Relaxed structures from a DFT study of interstitial H in amorphous In-Sn-Zn oxide (In:Sn:Zn = 3:1:2)

They can include metastable forms and reference structures, such as a clean host or a free molecule. Learned potentials proposed many of the starting structures, and made any amorphous part.

A periodic cell (HIn30O85Sn10Zn20, charge +1), relaxed in r2SCAN:
146
Lattice="12.2943 0 0 0 12.2943 0 0 0 12.2943" pbc="T T T"
O 10.856 1.302 0.173
O 6.933 10.947 0.156
In 10.941 5.155 0.28
O 1.194 12.29 0.567
O 0.807 5.014 0.652
In 4.949 6.467 0.683
O 8.981 8.393 0.732
In 3.292 0.127 0.8
O 3.344 10.188 0.803
Zn 8.862 10.389 0.844
O 7.941 1.868 0.876
O 3.422 2.711 0.932
O 5.69 4.535 0.869
In 5.413 9.601 0.87
Zn 1.625 3.309 1.144
O 10.969 10.382 1.114
In 7.78 3.995 1.173
In 11.084 8.312 1.193
H 0.743 0.08 1.45
Zn 1.527 6.671 1.407
Zn 6.909 0.343 1.515
O 10.086 3.757 1.631
O 0.962 8.593 1.56
O 5.04 0.817 1.741
O 3.38 6.658 1.946
O 6.047 7.876 1.879
O 11.115 6.445 2.1
Zn 7.991 7.605 2.129
In 10.92 1.946 2.215
O 8.196 5.69 2.43
In 4.76 3.055 2.501
O 8.923 11.227 2.648
O 12.047 0.275 2.748
O 0.67 2.813 2.77
In 2.221 9.811 2.755
O 5.534 10.425 2.88
O 2.701 11.844 2.928
O 6.704 3.596 3.074
Zn 9.926 5.077 3.084
In 11.042 10.79 3.217
O 1.361 6.172 3.518
O 6.86 0.635 3.643
O 10.512 8.724 3.685
In 4.745 12.225 3.717
In 1.45 1.031 3.786
O 3.792 4.472 3.828
O 9.732 1.78 3.94
O 3.53 1.822 3.979
Zn 0.84 4.328 4.029
Sn 3.314 6.475 3.97
O 3.395 8.612 3.982
In 11.896 7.172 4.053
O 7.67 7.746 4.095
In 5.77 8.767 4.1
O 0.612 10.269 4.245
In 7.107 5.622 4.295
Sn 8.285 11.808 4.444
O 11.313 5.109 4.464
O 5.277 6.625 4.544
In 7.621 2.46 4.556
O 8.671 4.307 4.947
O 10.227 11.535 5.103
In 9.008 8.617 5.395
O 7.503 10.271 5.378
O 5.758 2.803 5.533
Sn 3.759 3.247 5.483
O 0.339 1.052 5.586
O 1.809 3.911 5.638
O 4.471 11.466 5.616
Sn 10.589 1.183 5.695
O 0.382 7.791 5.903
Zn 3.278 8.953 5.932
O 8.375 1.029 6.01
O 2.98 6.88 6.078
Sn 0.23 9.79 6.131
Sn 10.26 4.805 6.15
O 9.666 6.72 6.244
O 5.203 8.825 6.241
O 10.922 2.966 6.626
O 10.578 9.268 6.625
Zn 1.039 2.555 6.718
O 6.912 5.723 6.676
O 3.008 1.815 6.775
In 5.005 6.691 6.805
O 2.195 10.237 6.836
Zn 6.34 3.886 7.021
O 4.401 4.511 7.042
Sn 3.374 12.185 7.047
Zn 1.362 6.424 7.236
O 7.808 8.387 7.272
In 6.546 10.043 7.341
O 11.841 5.406 7.435
Zn 11.211 7.481 7.639
Zn 10.043 10.797 7.645
O 10.398 0.545 7.658
O 12.098 10.905 7.814
Sn 8.371 6.608 7.929
O 9.219 4.643 8.058
In 8.449 1.102 8.229
O 7.026 2.664 8.305
O 8.266 11.151 8.326
Zn 12.175 0.522 8.421
O 4.884 12.262 8.371
Zn 3.309 4.27 8.539
O 0.671 2.447 8.614
O 0.602 8.101 8.575
O 2.093 12.22 8.639
In 11.171 3.8 8.739
O 4.861 7.252 8.781
O 2.117 5.646 8.988
In 1.327 10.089 9.022
O 9.922 7.255 9.09
O 5.932 10.107 9.441
In 5.582 1.599 9.49
O 3.714 2.733 9.648
O 7.419 6.155 9.684
O 9.47 2.45 9.81
In 7.958 4.079 9.908
Zn 4.255 11.023 9.903
Sn 2.115 1.438 10.033
Zn 6.193 8.033 9.952
In 3.358 7.36 10.143
O 3.009 9.555 10.094
O 7.33 0.522 10.153
O 0.177 0.607 10.36
Zn 12.232 7.878 10.377
Sn 7.657 10.788 10.367
O 7.879 8.823 10.522
O 11.672 4.276 10.704
O 6.308 3.077 10.836
In 1.465 5.078 10.935
O 0.306 9.878 10.924
O 3.63 0.352 10.998
In 9.005 7.184 11.031
Zn 11.912 2.358 11.256
O 3.618 5.435 11.341
O 9.42 11.435 11.298
O 1.548 2.85 11.375
O 1.639 7.311 11.363
In 8.931 1.246 11.499
In 4.491 3.6 11.637
O 4.989 8.034 11.586
O 11.051 7.126 11.683
O 8.83 5.037 11.766
In 11.679 11.561 11.825
Zn 1.927 9.295 12.001

A periodic cell (HIn30O85Sn10Zn20, charge +1), relaxed in HSE06:
146
Lattice="12.2943 0 0 0 12.2943 0 0 0 12.2943" pbc="T T T"
O 10.85 1.302 0.172
O 6.912 10.949 0.156
In 10.949 5.164 0.254
O 0.806 5.019 0.631
O 1.18 12.256 0.595
In 4.939 6.483 0.696
O 8.983 8.389 0.742
In 3.271 0.055 0.811
O 7.907 1.891 0.829
O 5.737 4.589 0.832
O 3.346 10.155 0.826
O 3.464 2.8 0.93
In 5.417 9.605 0.892
Zn 8.858 10.389 0.85
Zn 1.643 3.318 1.135
O 10.978 10.374 1.12
In 7.787 4.012 1.17
In 11.079 8.311 1.197
Zn 1.517 6.654 1.444
H 0.723 0.061 1.469
Zn 6.865 0.382 1.49
O 10.106 3.76 1.603
O 0.965 8.585 1.566
O 4.988 0.793 1.745
O 6.044 7.883 1.883
O 3.38 6.624 1.967
O 11.147 6.449 2.089
Zn 7.985 7.59 2.13
In 10.936 1.954 2.209
In 4.75 3.066 2.518
O 8.204 5.678 2.46
O 8.933 11.201 2.669
O 12.041 0.277 2.75
O 0.681 2.811 2.759
In 2.206 9.794 2.774
O 5.517 10.408 2.907
O 2.684 11.825 2.944
O 6.698 3.57 3.041
Zn 9.956 5.084 3.049
In 11.04 10.788 3.223
O 1.365 6.171 3.544
O 6.859 0.62 3.632
O 10.524 8.71 3.688
In 4.73 12.215 3.72
In 1.445 1.032 3.776
O 3.8 4.474 3.849
O 9.748 1.817 3.928
O 3.523 1.823 3.976
Zn 0.833 4.322 4.044
Sn 3.318 6.468 3.986
O 3.388 8.597 3.984
In 11.899 7.168 4.061
O 7.668 7.752 4.105
In 5.766 8.747 4.101
In 7.122 5.636 4.316
O 0.598 10.255 4.256
Sn 8.285 11.805 4.442
In 7.612 2.454 4.534
O 11.293 5.115 4.466
O 5.285 6.617 4.547
O 8.628 4.296 4.988
O 10.224 11.563 5.085
In 9.017 8.611 5.392
O 7.538 10.279 5.402
O 5.756 2.815 5.509
Sn 3.76 3.242 5.484
O 0.324 1.08 5.559
O 1.817 3.895 5.638
O 4.434 11.489 5.621
Sn 10.581 1.2 5.676
O 0.384 7.79 5.901
Zn 3.3 8.963 5.935
O 8.379 1.031 5.983
Sn 10.24 4.801 6.146
O 2.997 6.879 6.08
Sn 0.241 9.777 6.139
O 9.652 6.71 6.244
O 5.226 8.824 6.237
O 10.891 2.972 6.623
O 10.587 9.275 6.603
Zn 1.048 2.539 6.72
O 6.904 5.737 6.699
O 3.016 1.815 6.772
In 5.002 6.687 6.816
O 2.191 10.231 6.84
Zn 6.347 3.884 7.003
O 4.402 4.497 7.044
Sn 3.371 12.197 7.064
Zn 1.365 6.438 7.253
O 7.836 8.378 7.273
In 6.586 10.012 7.346
O 11.827 5.406 7.417
O 10.398 0.551 7.636
Zn 11.202 7.482 7.631
Zn 10.049 10.804 7.624
O 12.106 10.898 7.805
Sn 8.376 6.603 7.935
O 9.228 4.651 8.072
In 8.463 1.101 8.22
O 7.048 2.65 8.277
O 8.278 11.158 8.336
Zn 12.169 0.518 8.428
O 4.853 12.291 8.4
Zn 3.311 4.24 8.542
O 0.656 2.44 8.614
O 0.592 8.108 8.565
O 2.084 12.229 8.636
In 11.192 3.82 8.721
O 4.857 7.263 8.784
O 2.117 5.62 8.99
In 1.325 10.085 9.02
O 9.916 7.263 9.087
O 5.946 10.123 9.421
In 5.604 1.624 9.459
O 3.714 2.707 9.67
O 7.438 6.159 9.685
O 9.463 2.447 9.818
In 7.984 4.088 9.91
Zn 4.25 11.022 9.9
Zn 6.188 8.043 9.969
O 7.327 0.524 10.147
Sn 2.116 1.42 10.055
In 3.367 7.358 10.149
O 3.004 9.549 10.079
O 0.18 0.596 10.369
Zn 12.236 7.891 10.38
Sn 7.654 10.799 10.366
O 7.878 8.839 10.535
O 11.681 4.279 10.686
O 6.305 3.111 10.78
In 1.481 5.072 10.934
O 0.31 9.89 10.919
O 3.567 0.31 11.03
In 9.009 7.199 11.021
Zn 11.904 2.353 11.234
O 3.62 5.442 11.332
O 1.643 7.308 11.335
O 9.402 11.439 11.313
O 1.542 2.837 11.378
In 8.931 1.244 11.494
In 4.529 3.636 11.635
O 4.984 8.039 11.601
O 11.041 7.138 11.683
O 8.843 5.054 11.765
In 11.679 11.558 11.836
Zn 1.921 9.277 12.004

A periodic cell (HIn30O85Sn10Zn20, charge -1), relaxed in r2SCAN:
146
Lattice="12.2943 0 0 0 12.2943 0 0 0 12.2943" pbc="T T T"
O 4.156 10.711 0.06
O 10.901 1.345 0.168
O 7.136 11.021 0.213
In 10.908 5.172 0.318
In 3.574 0.334 0.727
O 0.757 5.009 0.695
In 4.921 6.463 0.737
O 8.929 8.452 0.803
Zn 8.967 10.455 0.839
O 8.004 1.884 0.891
O 3.412 2.67 0.89
O 5.646 4.514 0.88
In 5.66 9.611 0.872
H 2.331 9.407 1.047
Zn 1.592 3.303 1.139
O 11.034 10.388 1.104
In 7.756 3.999 1.188
In 11 8.298 1.238
Zn 1.523 6.748 1.308
Zn 7.053 0.349 1.625
O 10.033 3.755 1.655
O 5.202 0.973 1.825
O 6.045 7.87 1.925
O 3.331 6.662 1.974
O 10.889 6.413 2.107
In 10.898 1.949 2.213
Zn 8.006 7.618 2.215
O 0.589 8.286 2.258
In 4.758 3.082 2.485
O 8.093 5.702 2.46
O 12.011 0.243 2.623
O 8.912 11.338 2.651
O 2.715 11.818 2.653
O 0.642 2.776 2.758
In 2.043 9.785 2.829
O 5.554 10.437 2.889
O 6.699 3.59 3.091
Zn 9.832 5.059 3.128
In 11.02 10.813 3.232
O 1.357 6.024 3.593
O 6.831 0.628 3.743
In 1.417 0.913 3.668
In 4.705 12.227 3.682
O 3.841 4.469 3.84
O 10.443 8.803 3.792
O 3.467 1.794 3.948
O 9.692 1.794 3.939
In 11.946 7.215 3.946
Sn 3.249 6.465 4.004
O 3.336 8.624 3.98
Zn 0.753 4.254 4.065
In 5.719 8.785 4.133
O 7.623 7.774 4.162
In 7.028 5.648 4.331
O 0.624 10.491 4.33
O 11.263 5.155 4.469
Sn 8.294 11.838 4.495
In 7.585 2.485 4.6
O 5.211 6.667 4.579
O 8.611 4.356 4.963
O 10.228 11.571 5.135
O 7.479 10.328 5.436
O 3.977 11.374 5.401
O 0.304 1.127 5.493
Sn 3.721 3.22 5.47
In 8.967 8.673 5.465
O 5.718 2.81 5.557
O 1.797 3.893 5.643
Sn 10.572 1.246 5.695
O 0.359 7.853 5.853
Zn 3.262 9.079 5.894
O 8.358 1.068 6.034
Sn 10.209 4.89 6.149
O 2.93 6.93 6.104
Sn 0.19 9.823 6.157
O 9.557 6.773 6.284
O 5.168 8.908 6.269
O 10.826 3.041 6.587
Zn 1.05 2.525 6.713
O 6.811 5.749 6.716
O 10.557 9.296 6.723
O 3.007 1.792 6.796
In 4.912 6.745 6.863
O 2.136 10.204 6.938
O 4.308 4.518 7.047
Zn 6.226 3.905 7.074
Sn 3.405 12.168 7.091
Zn 1.319 6.518 7.268
O 7.705 8.45 7.341
O 11.778 5.505 7.432
In 6.471 10.18 7.412
O 10.368 0.619 7.653
Zn 11.154 7.525 7.735
Zn 10.068 10.876 7.69
O 12.105 11.022 7.8
Sn 8.275 6.648 7.949
O 5.192 12.201 7.979
O 9.157 4.684 8.07
In 8.415 1.138 8.242
O 6.966 2.671 8.316
Zn 12.168 0.644 8.388
O 8.289 11.173 8.357
O 0.538 2.546 8.546
Zn 3.142 4.199 8.502
O 0.538 8.144 8.641
In 11.132 3.862 8.703
O 4.776 7.328 8.83
O 2.2 12.218 8.76
O 2.069 5.674 9
In 1.322 10.129 9.001
O 9.821 7.274 9.111
In 5.523 1.522 9.481
O 5.967 10.159 9.539
O 3.612 2.75 9.659
O 7.342 6.17 9.71
O 9.447 2.501 9.825
In 7.911 4.093 9.911
Zn 6.172 8.049 9.97
O 2.989 9.555 10.094
O 7.358 0.541 10.159
O 0.039 0.698 10.293
Sn 2.149 1.237 10.335
In 3.312 7.383 10.27
Sn 7.738 10.814 10.389
Zn 4.415 10.898 10.377
Zn 0.03 7.998 10.536
O 7.854 8.839 10.614
O 11.616 4.348 10.694
O 4.113 0.563 10.814
O 6.302 3.071 10.832
In 1.416 5.071 10.944
O 0.352 9.981 10.938
Zn 11.835 2.43 11.142
In 8.978 7.185 11.053
O 9.52 11.476 11.251
O 1.48 2.847 11.401
O 3.578 5.441 11.4
In 8.952 1.258 11.494
O 1.574 7.209 11.481
In 4.477 3.614 11.567
O 5.017 7.987 11.62
O 11.015 7.18 11.707
O 8.795 5.068 11.786
Zn 2.188 10.108 11.883
In 11.781 11.676 11.886
O 1.771 12.224 12.011

A periodic cell (HIn30O85Sn10Zn20, charge -1), relaxed in HSE06:
146
Lattice="12.2943 0 0 0 12.2943 0 0 0 12.2943" pbc="T T T"
O 4.16 10.697 0.068
O 10.905 1.34 0.159
O 7.131 11.012 0.214
In 10.911 5.18 0.301
In 3.581 0.31 0.743
O 0.757 5.01 0.672
In 4.917 6.468 0.747
O 8.935 8.451 0.815
O 7.991 1.897 0.857
O 3.433 2.679 0.89
O 5.655 4.535 0.872
In 5.659 9.624 0.894
Zn 8.962 10.451 0.852
Zn 1.603 3.305 1.123
H 2.326 9.416 1.071
O 11.042 10.388 1.108
In 7.754 4.006 1.188
In 10.994 8.3 1.242
Zn 1.527 6.742 1.311
Zn 7.044 0.38 1.629
O 10.043 3.754 1.631
O 5.182 0.956 1.848
O 6.042 7.88 1.916
O 3.337 6.657 1.985
O 10.899 6.413 2.089
In 10.904 1.952 2.205
Zn 7.996 7.605 2.211
O 0.584 8.283 2.252
In 4.755 3.081 2.492
O 8.086 5.69 2.484
O 11.999 0.25 2.641
O 0.645 2.779 2.74
O 8.914 11.329 2.67
O 2.703 11.815 2.679
In 2.032 9.78 2.846
O 5.532 10.423 2.916
O 6.701 3.552 3.058
Zn 9.845 5.061 3.103
In 11.013 10.816 3.238
O 1.363 6.035 3.603
O 6.831 0.612 3.748
In 1.407 0.929 3.659
In 4.693 12.22 3.7
O 3.844 4.47 3.842
O 10.445 8.798 3.791
O 9.697 1.814 3.927
In 11.952 7.224 3.941
O 3.462 1.797 3.952
Sn 3.253 6.463 4.01
O 3.326 8.619 3.988
Zn 0.749 4.264 4.059
In 5.71 8.768 4.135
O 7.617 7.784 4.167
O 0.603 10.464 4.335
In 7.044 5.669 4.357
O 11.249 5.171 4.464
Sn 8.294 11.838 4.502
In 7.577 2.482 4.584
O 5.215 6.662 4.574
O 8.585 4.353 4.978
O 10.221 11.594 5.125
O 3.997 11.407 5.444
O 0.285 1.145 5.468
O 5.713 2.826 5.534
Sn 3.718 3.224 5.465
In 8.975 8.666 5.461
O 7.517 10.334 5.462
O 1.8 3.884 5.626
Sn 10.561 1.26 5.679
O 0.356 7.853 5.849
Zn 3.279 9.083 5.906
O 8.356 1.076 6.017
Sn 10.197 4.89 6.135
O 2.945 6.922 6.1
Sn 0.199 9.813 6.165
O 9.536 6.761 6.276
O 5.186 8.903 6.269
O 10.799 3.05 6.564
Zn 1.036 2.525 6.697
O 6.8 5.752 6.727
O 10.564 9.301 6.705
O 3.004 1.807 6.794
In 4.908 6.736 6.872
O 2.127 10.195 6.934
O 4.304 4.508 7.044
Zn 6.222 3.891 7.07
Sn 3.427 12.206 7.118
Zn 1.321 6.524 7.276
O 7.721 8.434 7.342
O 11.759 5.509 7.414
In 6.505 10.146 7.418
O 10.351 0.625 7.634
Zn 11.148 7.528 7.728
Zn 10.069 10.886 7.665
O 12.112 11.024 7.791
Sn 8.277 6.634 7.946
O 5.186 12.236 8.021
O 9.158 4.683 8.07
In 8.407 1.137 8.236
O 6.968 2.661 8.319
Zn 12.141 0.649 8.4
O 8.293 11.172 8.366
O 0.482 2.55 8.519
Zn 3.15 4.173 8.507
O 0.533 8.156 8.634
In 11.129 3.888 8.689
O 4.769 7.325 8.832
O 2.222 12.221 8.771
O 2.063 5.644 8.997
In 1.327 10.133 8.991
O 9.815 7.263 9.101
In 5.532 1.523 9.508
O 5.982 10.158 9.53
O 3.616 2.73 9.679
O 7.355 6.163 9.701
O 9.432 2.499 9.833
In 7.914 4.09 9.913
Zn 6.176 8.038 9.982
O 2.982 9.553 10.093
O 7.366 0.533 10.161
O 0.072 0.683 10.299
In 3.325 7.382 10.282
Sn 2.173 1.212 10.366
Sn 7.741 10.813 10.392
Zn 4.42 10.885 10.376
Zn 0.042 8.013 10.539
O 7.866 8.842 10.614
O 11.62 4.345 10.683
O 4.122 0.555 10.84
O 6.291 3.091 10.816
In 1.421 5.069 10.935
O 0.355 10 10.926
In 8.989 7.189 11.037
Zn 11.849 2.423 11.119
O 9.511 11.477 11.258
O 1.49 2.835 11.389
O 3.572 5.434 11.398
In 8.957 1.255 11.488
O 1.584 7.204 11.462
In 4.482 3.624 11.575
O 5.014 7.972 11.625
O 11.011 7.194 11.704
O 8.796 5.085 11.787
Zn 2.183 10.111 11.881
In 11.768 11.672 11.88
O 1.785 12.228 12.03

A periodic cell (In30O85Sn10Zn20), relaxed in r2SCAN:
145
Lattice="12.2943 0 0 0 12.2943 0 0 0 12.2943" pbc="T T T"
O 10.883 1.339 0.154
O 6.894 10.949 0.161
In 10.921 5.166 0.273
O 0.787 5.036 0.616
In 4.938 6.484 0.662
O 8.96 8.435 0.747
In 3.466 0.019 0.83
Zn 8.899 10.426 0.821
O 7.97 1.847 0.888
O 3.405 2.763 0.919
O 5.677 4.565 0.864
In 5.447 9.573 0.879
O 3.336 10.085 0.855
Zn 1.568 3.279 1.097
O 11.038 10.395 1.118
In 7.757 3.983 1.167
In 11.043 8.327 1.188
Zn 1.54 6.672 1.358
Zn 6.934 0.331 1.543
O 10.052 3.763 1.623
O 5.072 0.869 1.802
O 3.378 6.692 1.934
O 6.042 7.864 1.894
O 0.787 8.416 2.01
O 11.035 6.443 2.06
Zn 7.994 7.615 2.138
In 10.875 1.945 2.196
O 8.149 5.694 2.413
In 4.714 3.067 2.503
O 12.01 0.248 2.597
O 8.911 11.241 2.629
O 0.632 2.813 2.75
In 2.184 9.783 2.805
O 2.695 11.817 2.846
O 5.5 10.435 2.888
O 6.666 3.58 3.062
Zn 9.9 5.111 3.059
In 11.051 10.798 3.23
O 1.394 6.076 3.518
O 6.828 0.617 3.669
In 1.384 0.959 3.662
O 10.504 8.756 3.707
In 4.717 12.243 3.756
O 9.658 1.716 3.9
O 3.783 4.461 3.86
In 12.005 7.257 3.915
O 3.44 1.821 3.99
Zn 0.793 4.293 4.028
Sn 3.316 6.473 3.952
O 3.386 8.608 4.018
O 7.671 7.757 4.104
In 5.771 8.777 4.118
In 7.093 5.631 4.287
O 0.629 10.387 4.317
O 11.308 5.175 4.414
Sn 8.282 11.812 4.434
O 5.272 6.628 4.535
In 7.57 2.459 4.559
O 8.647 4.301 4.887
O 10.204 11.532 5.113
In 9.038 8.62 5.402
O 7.494 10.272 5.371
O 0.292 1.115 5.471
O 5.697 2.774 5.54
Sn 3.701 3.237 5.503
O 4.28 11.46 5.588
Sn 10.547 1.198 5.669
O 1.758 4.052 5.737
O 0.407 7.789 5.851
O 8.327 1.035 6.006
O 2.983 6.831 6.046
Zn 3.276 8.982 5.962
Sn 10.235 4.832 6.067
O 9.606 6.711 6.221
O 5.195 8.819 6.249
Sn 0.244 9.77 6.173
O 10.89 3.003 6.493
Zn 0.928 2.577 6.67
O 6.862 5.661 6.667
O 10.597 9.261 6.676
O 2.91 1.838 6.811
In 4.976 6.649 6.804
Zn 1.405 5.989 6.923
O 2.195 10.241 6.92
Zn 6.255 3.827 7.068
O 4.319 4.448 7.111
Sn 3.328 12.21 7.114
O 7.793 8.358 7.259
In 6.566 10.03 7.34
O 11.821 5.433 7.361
O 10.35 0.605 7.637
Zn 10.078 10.846 7.633
Zn 11.282 7.442 7.67
O 12.12 11.035 7.762
Sn 8.345 6.568 7.899
O 9.181 4.595 7.99
In 8.388 1.092 8.226
O 8.289 11.131 8.327
O 4.945 12.208 8.288
Zn 12.15 0.647 8.409
O 6.938 2.619 8.361
O 0.47 2.547 8.532
Zn 3.165 4.017 8.563
In 11.096 3.847 8.685
O 0.502 8.252 8.658
O 4.857 7.246 8.763
O 2.162 12.225 8.83
O 2.089 5.566 8.938
O 9.906 7.161 9.058
In 1.28 10.182 9.057
O 5.984 10.055 9.421
In 5.522 1.484 9.635
O 7.386 6.112 9.652
O 9.431 2.457 9.835
O 3.631 2.6 9.786
Zn 4.328 10.951 9.846
In 7.907 4.043 9.913
Zn 6.184 8.003 9.951
O 3.037 9.523 10.004
In 3.312 7.289 10.064
O 7.343 0.486 10.153
O 0.046 0.638 10.319
Sn 7.682 10.756 10.374
Sn 2.147 1.169 10.487
Zn 12.254 7.976 10.456
O 7.878 8.782 10.534
O 11.604 4.349 10.662
O 6.302 3.046 10.896
In 1.417 5.048 10.888
O 4.066 0.276 11.014
In 9.01 7.149 10.994
O 0.415 9.971 11.044
Zn 11.814 2.408 11.097
O 3.579 5.452 11.321
O 9.386 11.399 11.348
O 1.454 2.88 11.366
O 1.667 7.374 11.421
In 8.945 1.201 11.502
In 4.479 3.632 11.629
O 4.975 8.043 11.571
O 11.043 7.167 11.676
O 8.809 5.052 11.761
Zn 2.136 9.353 11.834
In 11.915 11.702 12.039
O 1.636 0.221 12.263

A periodic cell (HIn30O85Sn10Zn20, charge +1), relaxed in r2SCAN:
146
Lattice="12.2943 0 0 0 12.2943 0 0 0 12.2943" pbc="T T T"
O 1.514 0.202 0.056
O 10.881 1.326 0.221
O 6.934 10.966 0.196
In 10.932 5.199 0.264
O 0.792 5.038 0.63
In 4.931 6.508 0.694
O 9.022 8.457 0.759
In 3.406 0.011 0.854
O 7.975 1.873 0.93
O 3.4 2.776 0.93
O 5.663 4.585 0.881
In 5.436 9.599 0.879
O 3.35 10.118 0.861
Zn 8.888 10.425 0.886
Zn 1.569 3.291 1.094
In 11.129 8.361 1.114
In 7.743 4.017 1.171
O 11.093 10.448 1.187
Zn 1.524 6.639 1.432
Zn 6.888 0.375 1.519
O 0.98 8.573 1.545
O 10.056 3.815 1.611
H 0.306 0.048 1.834
O 5.037 0.869 1.807
O 6.082 7.899 1.892
O 3.379 6.745 1.977
O 11.101 6.503 2.06
Zn 8.045 7.639 2.147
In 10.868 2.017 2.209
O 8.152 5.714 2.427
In 4.715 3.111 2.501
O 12.12 0.238 2.661
O 8.966 11.195 2.687
O 0.628 2.8 2.759
In 2.2 9.782 2.784
O 5.502 10.444 2.916
O 2.645 11.85 2.895
Zn 9.898 5.161 3.036
O 6.668 3.594 3.068
In 11.048 10.7 3.313
O 1.341 6.179 3.488
O 6.841 0.618 3.664
O 10.466 8.696 3.725
In 1.515 1.09 3.807
O 3.749 4.488 3.846
In 4.735 12.252 3.752
O 9.718 1.701 3.894
O 3.515 1.85 4.026
Zn 0.803 4.345 3.988
Sn 3.291 6.511 3.998
In 11.885 7.192 4.037
O 3.388 8.66 4.047
O 7.697 7.752 4.115
In 5.811 8.744 4.075
In 7.086 5.635 4.31
O 0.61 10.193 4.34
O 11.275 5.126 4.41
O 5.272 6.651 4.526
Sn 8.294 11.817 4.45
In 7.554 2.462 4.567
O 8.622 4.286 4.911
O 10.232 11.543 5.116
In 9.019 8.625 5.444
O 7.52 10.294 5.414
O 0.304 1.107 5.495
Sn 3.717 3.304 5.525
O 5.709 2.818 5.556
O 4.146 11.498 5.584
Sn 10.553 1.189 5.695
O 1.737 4.012 5.667
Zn 3.501 9.523 5.799
O 0.36 7.68 5.919
O 8.346 1.046 5.998
O 2.966 6.678 6.018
Sn 10.206 4.797 6.084
O 9.604 6.691 6.222
O 5.249 8.863 6.234
Sn 0.301 9.663 6.281
O 10.889 2.986 6.507
Zn 0.892 2.635 6.689
O 6.827 5.697 6.684
O 10.601 9.264 6.672
O 2.9 1.891 6.825
In 4.915 6.704 6.802
Zn 1.396 5.994 6.965
O 2.213 10.304 6.976
Zn 6.256 3.854 7.106
O 4.324 4.444 7.155
Sn 3.286 12.283 7.189
O 7.825 8.364 7.299
O 11.795 5.388 7.368
In 6.606 10.024 7.39
Zn 11.243 7.394 7.633
O 10.351 0.6 7.657
Zn 10.105 10.841 7.654
O 12.13 11.03 7.789
Sn 8.328 6.552 7.909
O 9.151 4.577 8.003
In 8.397 1.102 8.249
O 4.913 12.212 8.326
Zn 12.177 0.65 8.399
O 6.928 2.608 8.383
O 8.311 11.14 8.368
O 0.458 2.553 8.542
O 0.485 8.316 8.53
Zn 3.137 3.971 8.573
In 11.081 3.841 8.716
O 4.849 7.321 8.758
O 2.074 5.526 8.913
O 2.114 12.269 8.883
O 9.91 7.135 9.064
In 1.294 10.196 9.109
O 5.986 10.084 9.461
In 5.513 1.487 9.669
O 7.372 6.127 9.669
O 3.623 2.589 9.829
O 9.426 2.465 9.864
In 7.89 4.051 9.934
Zn 4.31 10.93 9.913
Zn 6.193 8.011 9.971
In 3.324 7.332 10.08
O 2.989 9.549 10.133
O 7.347 0.491 10.199
O 12.286 0.666 10.322
Zn 12.191 7.931 10.313
Sn 7.696 10.769 10.405
Sn 2.112 1.163 10.564
O 7.89 8.8 10.555
O 11.599 4.348 10.684
O 6.302 3.046 10.931
In 1.415 5.084 10.883
In 9.001 7.15 11
O 0.296 9.902 10.997
O 4.01 0.27 11.061
Zn 11.794 2.418 11.148
O 3.581 5.486 11.343
O 1.586 7.311 11.251
O 1.433 2.883 11.39
O 9.432 11.424 11.379
In 8.931 1.24 11.537
In 4.466 3.658 11.633
O 11.04 7.167 11.641
O 4.989 8.054 11.588
O 8.795 5.064 11.77
In 11.709 11.615 11.837
Zn 1.951 9.251 11.997
